Relaxed structures: GeBr3

In GeBr3, every Br atom was replaced by Cl or I. Each began in the structure of GeBr3, and the atoms and the lattice relaxed within its symmetry.

GeBr3 (R-3), relaxed in rev-vdW-DF2 (Quantum ESPRESSO):
{"group": "R-3", "cell": {"a": 6.68, "c": 21.751}, "sites": [["Br", "18f", 0.0012, 0.6608, 0.7567], ["Ge", "6c", 0, 0, 0.0564]]}

GeCl3 (R-3), relaxed in HSE06+D3 (VASP):
{"group": "R-3", "cell": {"a": 6.496, "c": 21.762}, "sites": [["Cl", "18f", 0.0058, 0.3104, 0.0889], ["Ge", "6c", 0, 0, 0.056]]}

GeCl3 (R-3), relaxed in rev-vdW-DF2 (Quantum ESPRESSO):
{"group": "R-3", "cell": {"a": 6.31, "c": 21.117}, "sites": [["Cl", "18f", 0.0053, 0.3243, 0.0915], ["Ge", "6c", 0, 0, 0.0579]]}

GeCl3 (R-3), relaxed in r2SCAN+D3(BJ) (VASP):
{"group": "R-3", "cell": {"a": 6.27, "c": 20.985}, "sites": [["Cl", "18f", 0.0052, 0.6826, 0.0914], ["Ge", "6c", 0, 0, 0.0577]]}

GeI3 (R-3), relaxed in HSE06+D3 (VASP):
{"group": "R-3", "cell": {"a": 7.424, "c": 23.451}, "sites": [["Ge", "6c", 0, 0, 0.0525], ["I", "18f", 0.0073, 0.3496, 0.7525]]}

GeI3 (R-3), relaxed in rev-vdW-DF2 (Quantum ESPRESSO):
{"group": "R-3", "cell": {"a": 7.228, "c": 22.486}, "sites": [["Ge", "6c", 0, 0, 0.055], ["I", "18f", 0.0003, 0.6739, 0.4214]]}

GeI3 (R-3), relaxed in r2SCAN+D3(BJ) (VASP):
{"group": "R-3", "cell": {"a": 7.246, "c": 22.591}, "sites": [["Ge", "6c", 0, 0, 0.0542], ["I", "18f", 0.0019, 0.6618, 0.2459]]}

GeI3 (R-3), held on the lattice of GeBr3, relaxed in HSE06+D3 (VASP):
{"group": "R-3", "cell": {"a": 6.886, "c": 22.612}, "sites": [["Ge", "6c", 0, 0, 0.0539], ["I", "18f", 0.0016, 0.6554, 0.0877]]}

GeI3 (R-3), held on the lattice of GeBr3, relaxed in rev-vdW-DF2 (Quantum ESPRESSO):
{"group": "R-3", "cell": {"a": 6.68, "c": 21.75}, "sites": [["Ge", "6c", 0, 0, 0.0558], ["I", "18f", 0.0003, 0.6384, 0.911]]}

GeI3 (R-3), held on the lattice of GeBr3, relaxed in r2SCAN+D3(BJ) (VASP):
{"group": "R-3", "cell": {"a": 6.668, "c": 21.682}, "sites": [["Ge", "6c", 0, 0, 0.0555], ["I", "18f", 0, 0.6424, 0.0888]]}
